Relaxed point defects in Ba2BiInSe5 (Cmc21)

Each is one defect in a periodic cell, named by the atoms that it adds and removes. Nearby atoms may have rearranged, and its site needn't be the most stable one. Unless it was free, the lattice is the bulk crystal's, which may come from another functional.

One Se vacancy (Ba12Bi6In6Se29, charge +2), relaxed in r2SCAN+rVV10:
53
Lattice="-6.4876 -9.544 0 6.4876 -9.544 0 0 0 13.2287" pbc="T T T"
Ba 0.001 -16.96 0.037
Ba -2.205 -7.329 0.07
Ba 2.213 -7.33 0.078
Se 0 -13.637 0.244
Se -2.153 -4.106 0.256
Se 2.149 -4.109 0.253
Se -2.118 -10.41 1.706
Se 2.122 -10.409 1.705
Se 0.001 -0.92 1.68
Bi -2.145 -13.653 2.189
Bi 2.143 -13.657 2.191
Bi -0.003 -4.149 2.19
Se 0.002 -6.88 2.439
Se -4.355 -6.83 2.452
Se 4.362 -6.827 2.456
In -4.329 -10.67 3.166
In 4.329 -10.674 3.165
In 0.001 -10.641 3.236
Se -0.001 -13.122 4.24
Se -2.162 -3.603 4.235
Se 2.167 -3.599 4.233
Ba -2.194 -7.101 4.926
Ba 2.196 -7.1 4.926
Ba 0.002 -16.647 4.966
Se -4.348 -9.496 5.42
Se 4.357 -9.497 5.417
Se 0.004 -9.446 5.488
Ba -2.159 -11.682 6.591
Ba 2.166 -11.677 6.593
Ba 0.003 -2.228 6.591
Se -2.14 -14.926 6.885
Se 2.154 -14.922 6.883
Se 0.004 -5.688 7.052
Se -2.315 -8.729 8.227
Se 2.326 -8.724 8.22
Se 0.005 -18.229 8.359
Bi 0.008 -14.901 8.814
In 0.005 -7.837 8.883
Bi -2.352 -5.36 8.852
Bi 2.368 -5.36 8.853
Se -4.318 -12.227 9.072
Se -0.001 -12.167 9.127
Se 4.319 -12.228 9.071
In -4.351 -8.442 9.843
In 4.357 -8.439 9.842
Se -2.108 -15.496 10.886
Se 2.12 -15.5 10.888
Se 0.01 -6.327 10.972
Ba -2.197 -12.09 11.583
Ba 2.197 -12.093 11.583
Ba -0.002 -2.437 11.602
Se -4.245 -9.621 12.087
Se 4.237 -9.622 12.082

One Se vacancy (Ba12Bi6In6Se29, charge -2), relaxed in r2SCAN+rVV10:
53
Lattice="-6.4876 -9.544 0 6.4876 -9.544 0 0 0 13.2287" pbc="T T T"
Se -0.016 -13.629 0.245
Se 2.144 -4.109 0.243
Se -2.13 -4.121 0.263
Se 2.168 -10.393 1.74
Se 0.017 -0.857 1.746
Se -2.212 -10.409 1.75
Bi 2.154 -13.656 2.14
Bi -2.171 -13.649 2.153
Bi -0.014 -4.146 2.167
Se -0.007 -6.868 2.424
Se -4.313 -6.838 2.422
Se 4.312 -6.834 2.423
In -0.015 -10.643 3.191
In 4.34 -10.629 3.217
In -4.349 -10.655 3.271
Se 0.003 -13.121 4.224
Se -2.182 -3.555 4.238
Se 2.193 -3.584 4.274
Ba 0.009 -16.56 4.893
Ba -2.164 -7.087 4.999
Ba 2.158 -7.094 4.987
Se -0.029 -9.484 5.45
Se -4.376 -9.456 5.535
Se 4.384 -9.447 5.489
Ba 0.002 -2.244 6.631
Ba -2.167 -11.74 6.669
Ba 2.157 -11.635 6.674
Se 2.188 -14.908 6.831
Se -2.099 -15.054 6.888
Se 0.017 -5.465 6.862
Se -2.237 -8.655 8.353
Se 2.086 -8.642 8.397
Bi 2.265 -5.581 8.821
Bi -2.187 -5.468 8.812
Bi 0.123 -15.069 8.924
Se -4.338 -12.317 9.04
Se 4.358 -12.221 9.042
Se -0.008 -12.222 9.057
In -4.742 -8.235 9.526
In 4.706 -8.901 9.551
In -0.08 -8.488 9.779
Se -2.083 -15.564 10.818
Se -0.003 -5.982 10.842
Se 2.251 -15.213 10.96
Ba -2.208 -11.989 11.49
Ba 2.18 -11.909 11.536
Ba 0.002 -2.399 11.562
Se -4.367 -9.515 11.884
Se -0.052 -9.622 12.092
Se 4.317 -9.623 12.206
Ba -2.203 -7.399 13.138
Ba 2.175 -7.396 13.129
Ba -0.009 -16.93 13.154

One Se vacancy (Ba12Bi6In6Se29, charge -1, atomic moments summing to 0.6 μB), relaxed in r2SCAN+rVV10:
53
Lattice="-6.4876 -9.544 0 6.4876 -9.544 0 0 0 13.2287" pbc="T T T"
Se -0.006 -13.636 0.242
Se -2.148 -4.12 0.248
Se 2.149 -4.117 0.247
Se -2.193 -10.411 1.744
Se 2.178 -10.41 1.754
Se 0.008 -0.864 1.75
Bi -2.17 -13.653 2.148
Bi 2.158 -13.657 2.144
Bi -0.008 -4.143 2.165
Se -0.003 -6.865 2.424
Se -4.308 -6.842 2.415
Se 4.307 -6.839 2.416
In -0.009 -10.652 3.2
In 4.345 -10.64 3.239
In -4.342 -10.646 3.253
Se 0.005 -13.124 4.231
Se -2.173 -3.575 4.244
Se 2.18 -3.582 4.251
Ba 0.001 -16.571 4.868
Ba -2.167 -7.098 4.97
Ba 2.161 -7.097 4.969
Se -4.375 -9.454 5.519
Se -0.004 -9.482 5.456
Se 4.378 -9.451 5.506
Ba -2.169 -11.704 6.64
Ba 2.17 -11.685 6.644
Ba 0.003 -2.241 6.61
Se -2.131 -15.005 6.861
Se 2.158 -14.977 6.857
Se 0.001 -5.467 6.862
Se 2.162 -8.653 8.385
Se -2.195 -8.634 8.384
Bi -2.189 -5.469 8.796
Bi 2.213 -5.496 8.802
Bi 0.02 -15.011 8.865
Se -4.336 -12.265 9.037
Se 4.349 -12.224 9.037
Se -0.004 -12.284 9.056
In 4.646 -8.555 9.646
In -4.68 -8.423 9.628
In -0.014 -8.435 9.793
Se -2.15 -15.479 10.85
Se 0.007 -5.954 10.844
Se 2.184 -15.407 10.876
Ba -2.198 -11.98 11.526
Ba 2.19 -11.973 11.53
Ba 0.003 -2.423 11.567
Se -4.346 -9.572 12.013
Se -0.013 -9.635 12.061
Se 4.325 -9.597 12.081
Ba -0.002 -16.93 13.188
Ba -2.181 -7.402 13.154
Ba 2.169 -7.4 13.159

One Ba vacancy (Ba11Bi6In6Se30, charge -2), relaxed in r2SCAN+rVV10:
53
Lattice="-6.4876 -9.544 0 6.4876 -9.544 0 0 0 13.2287" pbc="T T T"
Ba 0 -16.936 0.04
Se -0.002 -13.658 0.228
Se -2.158 -4.086 0.225
Se 2.155 -4.087 0.226
Se 0 -0.916 1.739
Se -2.168 -10.381 1.757
Se 2.169 -10.381 1.755
Bi -2.155 -13.721 2.177
Bi 2.148 -13.722 2.177
Bi -0.005 -4.117 2.161
Se -4.319 -6.863 2.37
Se 4.322 -6.86 2.374
Se -0.001 -6.844 2.434
In 0 -10.66 3.233
In -4.332 -10.619 3.252
In 4.329 -10.619 3.251
Se 0.002 -13.107 4.225
Se -2.159 -3.605 4.208
Se 2.163 -3.604 4.21
Ba -2.283 -7.103 4.898
Ba 2.276 -7.102 4.897
Se -4.347 -9.477 5.501
Se 4.346 -9.476 5.5
Se -0.001 -9.411 5.467
Ba -2.161 -11.69 6.588
Ba 2.162 -11.683 6.594
Ba 0 -2.14 6.576
Se -2.184 -14.965 6.842
Se 2.194 -14.955 6.839
Se 0.003 -5.447 6.842
Se 0.006 -18.244 8.384
Se -2.161 -8.668 8.377
Se 2.171 -8.667 8.378
Bi 0.012 -15.022 8.655
Bi -2.196 -5.4 8.729
Bi 2.217 -5.397 8.73
Se -0.002 -12.279 9.039
Se -4.327 -12.21 9.044
Se 4.328 -12.214 9.047
In 0.004 -8.392 9.845
In 4.343 -8.441 9.849
In -4.333 -8.442 9.85
Se -2.133 -15.511 10.837
Se 2.14 -15.512 10.838
Se 0.004 -5.961 10.887
Ba -2.16 -12.024 11.547
Ba 2.16 -12.025 11.547
Ba 0.002 -2.449 11.548
Se -4.313 -9.633 12.102
Se -0.003 -9.645 12.071
Se 4.306 -9.633 12.101
Ba -2.153 -7.36 13.211
Ba 2.156 -7.362 13.214

One Bi vacancy (Ba12Bi5In6Se30, charge -3), relaxed in r2SCAN+rVV10:
53
Lattice="-6.4876 -9.544 0 6.4876 -9.544 0 0 0 13.2287" pbc="T T T"
Se -0.002 -13.648 0.249
Se -2.174 -4.094 0.227
Se 2.178 -4.092 0.23
Se -2.171 -10.402 1.736
Se 2.177 -10.401 1.733
Se 0.005 -0.858 1.687
Bi 0 -4.104 2.137
Bi -2.164 -13.682 2.158
Bi 2.166 -13.68 2.154
Se 0.004 -6.822 2.407
Se -4.366 -6.844 2.453
Se 4.373 -6.846 2.454
In -4.344 -10.639 3.197
In 0.003 -10.64 3.204
In 4.349 -10.636 3.193
Se 0.006 -13.111 4.225
Se -2.134 -3.562 4.193
Se 2.133 -3.566 4.195
Ba -2.17 -7.07 4.946
Ba 2.174 -7.077 4.945
Ba 0.002 -16.511 5.251
Se -4.333 -9.48 5.455
Se 0.003 -9.472 5.457
Se 4.346 -9.481 5.453
Ba 0.005 -2.207 6.639
Ba -2.153 -11.743 6.683
Ba 2.161 -11.744 6.677
Se -2.289 -14.975 6.843
Se 0.005 -5.476 6.843
Se 2.296 -14.98 6.854
Se 0.004 -18.31 8.33
Se -2.248 -8.603 8.343
Se 2.26 -8.621 8.348
Bi -2.19 -5.515 8.769
Bi 2.209 -5.519 8.768
Se -4.339 -12.281 9.046
Se 4.344 -12.272 9.041
Se 0.001 -11.659 9.053
In 0.002 -8.902 9.765
In -4.411 -8.283 9.804
In 4.419 -8.295 9.81
Se 0.011 -6.204 10.822
Se -2.195 -15.483 10.909
Se 2.205 -15.477 10.913
Ba -2.135 -12.026 11.466
Ba 2.14 -12.027 11.458
Ba 0.003 -2.513 11.487
Se -4.34 -9.643 12.01
Se 4.34 -9.647 12.019
Se 0 -9.661 12.249
Ba -2.176 -7.377 13.139
Ba 2.179 -7.373 13.14
Ba 0.002 -16.91 13.153

One Bi vacancy (Ba12Bi5In6Se30, charge -2, atomic moments summing to 0.6 μB), loosely relaxed in r2SCAN+rVV10:
53
Lattice="-6.4876 -9.544 0 6.4876 -9.544 0 0 0 13.2287" pbc="T T T"
Se -2.181 -4.103 0.245
Se 2.185 -4.102 0.248
Se 0.001 -13.657 0.279
Se -2.172 -10.422 1.737
Se 2.179 -10.418 1.734
Se 0.005 -0.884 1.69
Bi -0.001 -4.133 2.144
Bi -2.162 -13.696 2.181
Bi 2.167 -13.695 2.178
Se 0.003 -6.851 2.388
Se -4.359 -6.859 2.453
Se 4.371 -6.861 2.454
In -4.344 -10.665 3.2
In 0.004 -10.664 3.195
In 4.349 -10.659 3.197
Se 0.002 -13.134 4.244
Se -2.128 -3.586 4.22
Se 2.134 -3.593 4.225
Ba -2.157 -7.108 4.927
Ba 2.158 -7.117 4.921
Ba 0.004 -16.53 5.195
Se -4.34 -9.482 5.447
Se 0.003 -9.486 5.448
Se 4.351 -9.481 5.448
Ba 0.003 -2.188 6.648
Ba -2.156 -11.684 6.704
Ba 2.166 -11.7 6.695
Se 2.315 -14.952 6.822
Se -2.32 -14.93 6.797
Se 0.006 -5.47 6.87
Se 0.003 -18.271 8.303
Se -2.245 -8.58 8.335
Se 2.258 -8.598 8.335
Bi -2.179 -5.489 8.799
Bi 2.188 -5.491 8.797
Se -4.342 -12.278 9.069
Se 4.349 -12.265 9.065
Se 0.003 -11.687 9.065
In 0.004 -8.959 9.721
In -4.416 -8.287 9.801
In 4.421 -8.303 9.806
Se 0.019 -6.12 10.763
Se -2.183 -15.461 10.859
Se 2.187 -15.458 10.875
Ba -2.13 -12.02 11.499
Ba 2.137 -12.019 11.493
Ba 0.002 -2.504 11.528
Se -4.337 -9.633 12.008
Se 4.336 -9.632 12.02
Se 0 -9.621 12.222
Ba -2.184 -7.37 13.126
Ba 2.187 -7.365 13.132
Ba 0.004 -16.921 13.163

One In vacancy (Ba12Bi6In5Se30, charge -3), relaxed in r2SCAN+rVV10:
53
Lattice="-6.4876 -9.544 0 6.4876 -9.544 0 0 0 13.2287" pbc="T T T"
Ba 0 -16.906 0.054
Ba -2.182 -7.459 0.072
Ba 2.179 -7.456 0.068
Se -0.002 -13.641 0.249
Se -2.149 -4.165 0.227
Se 2.139 -4.162 0.227
Se -0.002 -0.887 1.695
Se -2.15 -10.496 1.819
Se 2.146 -10.488 1.827
Bi -0.005 -4.132 2.112
Bi -2.051 -13.48 2.282
Bi 2.043 -13.476 2.283
Se 0.001 -6.853 2.421
Se -4.318 -6.81 2.43
Se 4.314 -6.814 2.428
In -4.309 -10.639 3.127
In 4.307 -10.638 3.131
Se -2.151 -3.584 4.235
Se 2.155 -3.583 4.234
Se -0.003 -13.354 4.302
Ba -0.001 -16.618 4.871
Ba -2.121 -7.21 4.908
Ba 2.121 -7.211 4.909
Se -4.372 -9.487 5.433
Se 4.376 -9.486 5.436
Se 0.002 -9.444 5.635
Ba -2.096 -11.652 6.456
Ba 2.101 -11.651 6.461
Ba 0.001 -2.163 6.578
Se -2.189 -14.969 6.846
Se 2.201 -14.969 6.846
Se 0.006 -5.411 6.849
Se 0.004 -18.187 8.32
Se -2.189 -8.668 8.31
Se 2.199 -8.669 8.31
Bi 0.005 -14.93 8.758
Bi -2.165 -5.405 8.76
Bi 2.178 -5.406 8.759
Se -4.295 -12.224 9.031
Se 4.292 -12.223 9.031
Se -0.001 -12.226 9.067
In 0.005 -8.448 9.743
In -4.331 -8.412 9.803
In 4.338 -8.413 9.803
Se -2.131 -15.482 10.845
Se 2.147 -15.482 10.845
Se 0.009 -6.011 10.833
Ba -2.192 -11.992 11.646
Ba 2.187 -11.991 11.645
Ba -0.003 -2.512 11.553
Se -4.375 -9.612 12.046
Se -0.007 -9.623 12.017
Se 4.362 -9.611 12.047

One In vacancy (Ba12Bi6In5Se30, charge -2, atomic moments summing to 0.6 μB), relaxed in r2SCAN+rVV10:
53
Lattice="-6.4876 -9.544 0 6.4876 -9.544 0 0 0 13.2287" pbc="T T T"
Ba 0.001 -16.91 0.051
Ba -2.185 -7.448 0.082
Ba 2.183 -7.448 0.078
Se -0.003 -13.639 0.246
Se -2.154 -4.149 0.239
Se 2.152 -4.148 0.237
Se 0 -0.875 1.709
Se 2.128 -10.453 1.885
Se -2.131 -10.45 1.88
Bi -0.002 -4.123 2.109
Bi -2.055 -13.461 2.276
Bi 2.04 -13.458 2.281
Se -4.337 -6.789 2.422
Se 0.002 -6.848 2.435
Se 4.333 -6.787 2.421
In 4.313 -10.633 3.15
In -4.312 -10.628 3.151
Se -2.149 -3.589 4.234
Se 2.153 -3.586 4.235
Se -0.002 -13.298 4.318
Ba 0 -16.613 4.871
Ba -2.187 -7.118 4.86
Ba 2.187 -7.119 4.859
Se 0.013 -9.499 5.449
Se -4.348 -9.475 5.454
Se 4.354 -9.476 5.451
Ba -2.162 -11.721 6.497
Ba 2.168 -11.725 6.493
Ba 0.002 -2.176 6.561
Se 0.003 -5.46 6.827
Se -2.189 -14.993 6.856
Se 2.198 -14.994 6.858
Se 0.002 -18.198 8.281
Se -2.153 -8.684 8.327
Se 2.148 -8.691 8.319
Bi 0.004 -14.936 8.756
Bi -2.153 -5.417 8.762
Bi 2.161 -5.419 8.758
Se -4.316 -12.239 9.033
Se 0.001 -12.223 9.04
Se 4.312 -12.238 9.032
In -4.343 -8.426 9.785
In 0 -8.442 9.824
In 4.345 -8.427 9.781
Se -2.144 -15.508 10.823
Se 2.153 -15.506 10.824
Se 0.009 -5.994 10.852
Ba -2.184 -12.002 11.627
Ba 2.184 -12.002 11.631
Ba -0.001 -2.511 11.564
Se -4.357 -9.616 12.028
Se 4.35 -9.615 12.026
Se -0.005 -9.634 12.072

One interstitial Se atom (Ba12Bi6In6Se31, charge -2), relaxed in r2SCAN+rVV10:
55
Lattice="-6.4876 -9.544 0 6.4876 -9.544 0 0 0 13.2287" pbc="T T T"
Ba 0.008 -16.956 0.037
Ba 2.155 -7.419 0.037
Se -0.041 -13.694 0.228
Se 2.181 -4.16 0.205
Se -2.159 -10.273 1.465
Se 2.099 -10.456 1.765
Se 0.069 -0.912 1.764
Bi -0.086 -4.218 2.046
Bi 2.232 -13.751 2.056
Bi -2.193 -13.729 2.151
Se -0.059 -6.95 2.36
Se -4.265 -6.942 2.36
Se 4.322 -6.942 2.452
In 4.326 -10.668 3.141
In -0.162 -10.752 3.254
In -4.171 -10.749 3.259
Se 1.605 -3.872 4.126
Se -2.156 -3.619 4.111
Se 0.572 -13.395 4.154
Se -2.168 -12.027 4.392
Ba 0.013 -16.562 4.91
Ba -2.163 -7.11 4.91
Ba 2.153 -7.031 4.913
Se 4.331 -9.479 5.412
Se -4.43 -9.402 5.487
Se 0.108 -9.403 5.475
Ba 2.173 -11.716 6.544
Ba -0.005 -2.178 6.537
Se -2.153 -14.757 6.827
Se 2.265 -14.978 6.95
Se -0.083 -5.436 6.948
Ba -2.157 -11.306 7.232
Se -0.028 -18.186 8.283
Se 2.203 -8.638 8.284
Se -2.157 -8.363 8.415
Bi -0.026 -14.945 8.76
Bi 2.207 -5.399 8.762
Bi -2.151 -5.29 8.88
Se 4.326 -12.089 9.041
Se -4.44 -12.244 9.174
Se 0.121 -12.249 9.179
In 4.331 -8.44 9.804
In -4.405 -8.337 9.802
In 0.09 -8.332 9.799
Se -2.152 -15.502 10.814
Se 2.038 -15.484 10.884
Se 0.143 -5.934 10.878
Ba 2.179 -11.979 11.633
Ba -0.024 -2.442 11.628
Ba -2.163 -11.995 11.664
Se -4.359 -9.606 11.997
Se 0.02 -9.601 11.992
Se 4.322 -9.583 12.081
Ba -2.166 -7.399 13.102
Se -2.178 -4.192 13.176

One interstitial Se atom (Ba12Bi6In6Se31, charge -1, atomic moments summing to 0.7 μB), relaxed in r2SCAN+rVV10:
55
Lattice="-6.4876 -9.544 0 6.4876 -9.544 0 0 0 13.2287" pbc="T T T"
Ba 0.024 -16.971 0.021
Ba 2.129 -7.437 0.019
Se -2.176 -4.161 0.023
Se 2.088 -4.166 0.12
Se 0.033 -13.69 0.175
Se -2.16 -10.327 1.563
Se 2.114 -10.434 1.745
Se 0.055 -0.886 1.743
Bi -2.202 -13.791 1.877
Bi -0.106 -4.145 2.045
Bi 2.266 -13.693 2.058
Se -4.285 -6.878 2.397
Se -0.042 -6.873 2.398
Se 4.32 -6.934 2.418
In 4.329 -10.635 3.147
In -4.185 -10.801 3.244
In -0.127 -10.807 3.247
Se -2.151 -3.587 4.134
Se 1.578 -3.73 4.215
Se 0.643 -13.264 4.267
Se -2.129 -12.5 4.342
Ba 0.021 -16.563 4.921
Ba -2.164 -7.077 4.921
Ba 2.138 -7.03 4.922
Se -4.345 -9.458 5.437
Se 0.027 -9.454 5.436
Se 4.33 -9.428 5.41
Ba 2.201 -11.646 6.627
Ba -0.028 -2.121 6.598
Se 2.226 -14.954 6.933
Se -2.159 -14.849 6.906
Se -0.046 -5.416 6.928
Ba -2.161 -11.39 7.11
Se -0.009 -18.163 8.306
Se 2.177 -8.611 8.312
Se -2.16 -8.431 8.377
Bi -0.004 -14.933 8.794
Bi 2.178 -5.387 8.798
Bi -2.153 -5.332 8.854
Se 4.329 -12.131 9.075
Se -4.425 -12.216 9.154
Se 0.095 -12.222 9.163
In -4.367 -8.357 9.815
In 0.042 -8.355 9.816
In 4.33 -8.401 9.801
Se -2.153 -15.49 10.853
Se 2.112 -15.49 10.887
Se 0.057 -5.945 10.884
Ba -2.17 -11.989 11.596
Ba 2.186 -11.942 11.6
Ba -0.036 -2.394 11.592
Se -4.333 -9.609 12.026
Se -0.013 -9.611 12.024
Se 4.317 -9.567 12.066
Ba -2.167 -7.398 13.17

One interstitial Ba atom (Ba13Bi6In6Se30, charge +2), loosely relaxed in r2SCAN+rVV10:
55
Lattice="-6.4876 -9.544 0 6.4876 -9.544 0 0 0 13.2287" pbc="T T T"
Se 0.009 -13.579 0.118
Se 2.16 -4.05 0.084
Se -2.182 -4.033 0.12
Se 2.162 -10.311 1.629
Se -2.182 -10.267 1.721
Se 0.018 -0.731 1.716
Bi -2.142 -13.485 1.966
Bi -0.035 -3.947 1.967
Bi 2.155 -13.607 2.062
Se -0.154 -6.706 2.132
Se 4.468 -6.699 2.139
Se -4.328 -6.77 2.345
In 0.029 -10.592 3.087
In 4.294 -10.595 3.084
In -4.328 -10.483 3.195
Se -0.015 -13.054 4.111
Ba 2.152 -6.629 4.08
Se -2.146 -3.515 4.111
Se 2.162 -3.443 4.098
Ba -0.027 -16.558 4.783
Ba -2.148 -7.016 4.785
Se 0.081 -9.352 5.323
Se 4.25 -9.365 5.327
Se -4.33 -9.353 5.477
Ba -2.136 -11.644 6.446
Ba -0.026 -2.111 6.446
Ba 2.162 -11.899 6.502
Se -2.259 -14.943 6.724
Se 0.099 -5.408 6.727
Se 2.161 -15.08 6.768
Ba 2.174 -7.863 7.046
Se -0.049 -18.265 8.31
Se -2.115 -8.725 8.313
Bi -0.025 -14.998 8.651
Bi -2.134 -5.459 8.66
Bi 2.164 -5.05 8.839
Se -0.06 -12.305 8.93
Se 4.369 -12.312 8.944
Se -4.332 -11.983 8.942
Se 2.172 -9.691 9.29
In -4.326 -8.428 9.728
In -0.143 -8.538 10.008
In 4.479 -8.538 10.017
Se -2.181 -15.517 10.726
Se 2.163 -15.465 10.66
Se 0.017 -5.968 10.722
Ba 2.158 -11.981 11.524
Ba -2.154 -11.933 11.459
Ba -0.016 -2.393 11.464
Se -4.334 -9.598 11.988
Se -0.115 -9.619 12.282
Se 4.425 -9.621 12.289
Ba 2.158 -7.344 13.045
Ba 0.09 -16.845 13.088
Ba -2.263 -7.297 13.08

One interstitial Ba atom (Ba13Bi6In6Se30, charge +1, atomic moments summing to 0.6 μB), loosely relaxed in r2SCAN+rVV10:
55
Lattice="-6.4876 -9.544 0 6.4876 -9.544 0 0 0 13.2287" pbc="T T T"
Se 0.014 -13.578 0.132
Se 2.159 -4.054 0.092
Se -2.185 -4.034 0.132
Se 2.159 -10.31 1.611
Se -2.189 -10.288 1.695
Se 0.015 -0.751 1.693
Bi -2.145 -13.489 1.981
Bi -0.032 -3.951 1.98
Bi 2.155 -13.605 2.074
Se -0.153 -6.712 2.141
Se 4.47 -6.707 2.147
Se -4.326 -6.77 2.355
In 0.026 -10.582 3.066
In 4.291 -10.586 3.069
In -4.331 -10.495 3.171
Se -0.02 -13.044 4.119
Ba 2.154 -6.669 4.1
Se -2.143 -3.505 4.121
Se 2.163 -3.457 4.103
Ba -0.029 -16.557 4.808
Ba -2.145 -7.015 4.811
Se 0.095 -9.351 5.311
Se 4.233 -9.36 5.319
Se -4.329 -9.363 5.451
Ba 2.161 -11.885 6.528
Ba -2.133 -11.63 6.463
Ba -0.031 -2.096 6.464
Se -2.273 -14.925 6.73
Se 0.113 -5.388 6.728
Se 2.16 -15.06 6.759
Ba 2.165 -7.861 7.1
Se -0.061 -18.239 8.296
Se -2.115 -8.702 8.301
Bi -0.032 -15.027 8.652
Bi -2.127 -5.493 8.658
Se -0.066 -12.323 8.936
Se -4.331 -11.951 8.946
Bi 2.166 -5.045 8.874
Se 4.379 -12.336 8.95
Se 2.177 -9.71 9.295
In -4.331 -8.472 9.686
In -0.126 -8.547 9.963
In 4.463 -8.531 9.976
Se 2.164 -15.475 10.655
Se 0.01 -5.951 10.741
Se -2.166 -15.487 10.752
Ba 2.16 -11.987 11.512
Ba -2.15 -11.925 11.462
Ba -0.017 -2.387 11.465
Se -4.333 -9.591 11.993
Se -0.111 -9.605 12.272
Se 4.43 -9.604 12.276
Ba 2.159 -7.346 13.026
Ba 0.092 -16.846 13.076
Ba -2.26 -7.3 13.064

One interstitial Bi atom (Ba12Bi7In6Se30, charge +5), relaxed in r2SCAN+rVV10:
55
Lattice="-6.4876 -9.544 0 6.4876 -9.544 0 0 0 13.2287" pbc="T T T"
Se 0.115 -13.684 0.12
Se -2.276 -4.143 0.125
Se 2.163 -4.168 0.363
Se -1.951 -10.414 1.62
Se -0.219 -0.849 1.628
Se 2.165 -10.601 1.729
Bi -1.655 -13.258 2.05
Bi -0.505 -3.706 2.057
Bi 2.161 -13.628 2.155
Se -4.325 -7.063 2.41
Se 0.057 -6.862 2.46
Se 4.248 -6.887 2.458
In -4.326 -9.807 2.585
Bi 2.162 -5.238 2.811
In 0.098 -10.501 3.319
In 4.221 -10.497 3.327
Se 0.095 -13.141 4.189
Se -2.26 -3.598 4.189
Se -4.332 -12.139 4.326
Ba -0.028 -16.658 5.022
Ba -2.146 -7.111 5.021
Se -4.33 -9.842 5.242
Ba 2.158 -7.455 5.477
Se -0.117 -9.572 5.617
Se 4.435 -9.57 5.626
Ba 2.157 -11.793 6.705
Se 2.163 -15.056 6.81
Se -2.171 -15.023 6.828
Ba -2.13 -11.815 6.76
Se 0.009 -5.484 6.831
Ba -0.047 -2.277 6.76
Se 0.055 -18.293 8.363
Se -2.214 -8.742 8.362
Se 2.166 -8.843 8.461
Bi 0.015 -15.038 8.763
Bi -2.175 -5.492 8.766
Bi 2.167 -5.449 8.811
Se -4.332 -12.295 9.068
Se 0.012 -12.335 9.053
Se 4.304 -12.332 9.052
In -0.048 -8.468 9.804
In 4.379 -8.471 9.806
In -4.325 -8.483 9.889
Se -2.152 -15.523 10.818
Se -0.006 -5.98 10.817
Se 2.161 -15.524 10.856
Ba -2.161 -12.029 11.438
Ba 2.162 -11.91 11.389
Ba -0.011 -2.483 11.44
Se -0.04 -9.667 12.053
Se 4.354 -9.664 12.056
Se -4.331 -9.698 12.164
Ba 2.156 -7.497 12.995
Ba -0.027 -16.954 13.076
Ba -2.145 -7.413 13.074

One interstitial Bi atom (Ba12Bi7In6Se30, charge +3), relaxed in r2SCAN+rVV10:
55
Lattice="-6.4876 -9.544 0 6.4876 -9.544 0 0 0 13.2287" pbc="T T T"
Se 2.159 -4.073 0.119
Se 0.059 -13.609 0.154
Se -2.231 -4.063 0.156
Se 2.158 -10.35 1.731
Se -2.12 -10.231 1.834
Se -0.049 -0.7 1.829
Bi -2.118 -13.509 1.977
Bi -0.057 -3.969 1.978
Bi 2.152 -13.652 2.101
Se -0.13 -6.724 2.236
Se 4.447 -6.717 2.241
Se -4.33 -6.825 2.42
In 4.255 -10.66 3.205
In 0.061 -10.65 3.209
In -4.33 -10.369 3.234
Se 2.164 -3.342 4.068
Se -0.058 -13.122 4.178
Ba 2.152 -6.358 4.224
Se -2.108 -3.584 4.175
Ba -2.145 -7.104 4.847
Ba -0.027 -16.646 4.85
Se 4.27 -9.502 5.545
Se 0.05 -9.504 5.557
Se -4.328 -9.422 5.593
Ba 2.166 -12.043 6.529
Ba -2.194 -11.851 6.542
Ba 0.042 -2.298 6.549
Se 2.165 -15.182 6.819
Bi 2.162 -8.165 6.821
Se -2.319 -15.259 6.867
Se 0.145 -5.713 6.872
Se 0.013 -18.376 8.369
Se -2.172 -8.834 8.373
Bi 0.037 -15.076 8.744
Bi -2.189 -5.533 8.744
Se -0.031 -12.375 8.943
Se 4.35 -12.375 8.947
Se -4.327 -12.264 9.016
Bi 2.163 -5.37 8.966
Se 2.17 -9.38 9.135
In -4.323 -8.538 9.841
In -0.249 -8.479 10.045
In 4.583 -8.478 10.049
Se 2.159 -15.535 10.732
Se -2.09 -15.523 10.852
Se -0.072 -5.978 10.853
Ba 2.159 -12.009 11.446
Ba -2.147 -11.979 11.472
Ba -0.021 -2.437 11.474
Se -4.333 -9.669 12.113
Se -0.04 -9.673 12.25
Se 4.35 -9.675 12.25
Ba 2.16 -7.364 13.148
Ba 0.067 -16.906 13.194
Ba -2.238 -7.355 13.189

One interstitial Bi atom (Ba12Bi7In6Se30, charge +4, atomic moments summing to 0.7 μB), loosely relaxed in r2SCAN+rVV10:
55
Lattice="-6.4876 -9.544 0 6.4876 -9.544 0 0 0 13.2287" pbc="T T T"
Se 0.108 -13.676 0.113
Se -2.276 -4.134 0.117
Se 2.165 -4.219 0.336
Se 2.163 -10.555 1.688
Se -2.029 -10.413 1.675
Se -0.143 -0.863 1.68
Bi -1.672 -13.258 2.059
Bi -0.498 -3.713 2.063
Bi 2.154 -13.719 2.153
Se -4.327 -7.062 2.409
Se -0.035 -6.925 2.424
Se 4.34 -6.934 2.428
Bi 2.154 -5.355 2.757
In -4.329 -10.033 2.965
In 0.102 -10.456 3.268
In 4.214 -10.459 3.273
Se 0.098 -13.11 4.175
Se -4.322 -12.496 4.235
Se -2.265 -3.569 4.176
Ba -0.001 -16.625 5.025
Ba -2.17 -7.082 5.023
Se -4.326 -9.536 5.479
Ba 2.159 -7.436 5.499
Se -0.109 -9.557 5.59
Se 4.432 -9.557 5.594
Ba -2.176 -11.779 6.683
Ba 2.158 -11.754 6.691
Ba 0.005 -2.241 6.676
Se -2.173 -15.006 6.844
Se 2.165 -14.985 6.836
Se 0.012 -5.466 6.844
Se 0.039 -18.26 8.347
Se -2.195 -8.712 8.345
Se 2.165 -8.84 8.485
Bi 0.007 -14.998 8.762
Bi -2.164 -5.458 8.763
Bi 2.166 -5.44 8.817
Se -0.019 -12.29 9.024
Se 4.338 -12.292 9.022
Se -4.332 -12.289 9.054
In -0.062 -8.463 9.817
In 4.391 -8.462 9.816
In -4.323 -8.468 9.853
Se -2.151 -15.525 10.832
Se 2.162 -15.513 10.845
Se -0.003 -5.984 10.833
Ba -2.168 -12.039 11.433
Ba 2.162 -11.918 11.366
Ba -0.003 -2.497 11.436
Se -4.333 -9.698 12.102
Se -0.06 -9.684 12.056
Se 4.377 -9.681 12.055
Ba 2.158 -7.549 12.971
Ba 0.002 -16.965 13.093
Ba -2.176 -7.426 13.088
